Relaxed crystal structures

BaRh6Si4 (P-6m2), relaxed in r2SCAN:
{"group": "P-6m2", "cell": {"a": 7.102, "c": 3.801}, "sites": [["Ba", "1a", 0, 0, 0], ["Rh", "3j", 0.5333, 0.4667, 0], ["Rh", "3k", 0.203, 0.797, 0.5], ["Si", "1c", "1/3", "2/3", 0], ["Si", "3k", 0.7924, 0.2076, 0.5]]}

SrIr6Si4 (P-6m2), relaxed in r2SCAN:
{"group": "P-6m2", "cell": {"a": 7.031, "c": 3.838}, "sites": [["Sr", "1a", 0, 0, 0], ["Ir", "3j", 0.5328, 0.4672, 0], ["Ir", "3k", 0.2007, 0.7993, 0.5], ["Si", "1c", "1/3", "2/3", 0], ["Si", "3k", 0.8012, 0.1988, 0.5]]}

MgIr6Si4 (P-6m2), relaxed in r2SCAN:
{"group": "P-6m2", "cell": {"a": 7.015, "c": 3.705}, "sites": [["Mg", "1a", 0, 0, 0], ["Ir", "3j", 0.534, 0.466, 0], ["Ir", "3k", 0.1942, 0.8058, 0.5], ["Si", "1c", "1/3", "2/3", 0], ["Si", "3k", 0.8059, 0.1941, 0.5]]}

SrRh6Ge4 (P-6m2), relaxed in r2SCAN:
{"group": "P-6m2", "cell": {"a": 7.185, "c": 3.868}, "sites": [["Sr", "1a", 0, 0, 0], ["Rh", "3j", 0.5334, 0.4666, 0], ["Rh", "3k", 0.2022, 0.7978, 0.5], ["Ge", "1c", "1/3", "2/3", 0], ["Ge", "3k", 0.8004, 0.1996, 0.5]]}

MgRh6Si4 (P-6m2), relaxed in r2SCAN:
{"group": "P-6m2", "cell": {"a": 6.999, "c": 3.636}, "sites": [["Mg", "1a", 0, 0, 0], ["Rh", "3j", 0.5338, 0.4662, 0], ["Rh", "3k", 0.1928, 0.8072, 0.5], ["Si", "1c", "1/3", "2/3", 0], ["Si", "3k", 0.801, 0.199, 0.5]]}

CaRh6Ge4 (P-6m2), relaxed in r2SCAN:
{"group": "P-6m2", "cell": {"a": 7.165, "c": 3.814}, "sites": [["Ca", "1a", 0, 0, 0], ["Rh", "3j", 0.5337, 0.4663, 0], ["Rh", "3k", 0.2001, 0.7999, 0.5], ["Ge", "1c", "1/3", "2/3", 0], ["Ge", "3k", 0.803, 0.197, 0.5]]}
